Relaxed crystal structures

SrBe3P3 (Pm-3n), relaxed in r2SCAN:
{"group": "Pm-3n", "cell": {"a": 6.136}, "sites": [["Sr", "2a", 0, 0, 0], ["Be", "6c", 0.25, 0, 0.5], ["P", "6d", 0.25, 0.5, 0]]}

SrBe3P3 (Pm-3n), relaxed in PBEsol:
{"group": "Pm-3n", "cell": {"a": 6.086}, "sites": [["Sr", "2a", 0, 0, 0], ["Be", "6c", 0.25, 0, 0.5], ["P", "6d", 0.25, 0.5, 0]]}

Sr2Be5P7 (P-4m2), relaxed in r2SCAN:
{"group": "P-4m2", "cell": {"a": 6.189, "c": 6.275}, "sites": [["Sr", "2g", 0, 0.5, 0.7566], ["Be", "4k", 0.2572, 0.5, 0.2466], ["Be", "1d", 0, 0, 0.5], ["P", "1a", 0, 0, 0], ["P", "4j", 0.2555, 0, 0.7429], ["P", "1b", 0.5, 0.5, 0], ["P", "1c", 0.5, 0.5, 0.5]]}

SrBe3P3 (P42mc), relaxed in r2SCAN:
{"group": "P4_2mc", "cell": {"a": 5.918, "c": 6.58}, "sites": [["Sr", "2c", 0, 0.5, 0], ["Be", "2a", 0, 0, 0.2275], ["Be", "4e", 0.2697, 0.5, 0.4802], ["P", "2b", 0.5, 0.5, 0.2296], ["P", "4d", 0.2401, 0, 0.977]]}
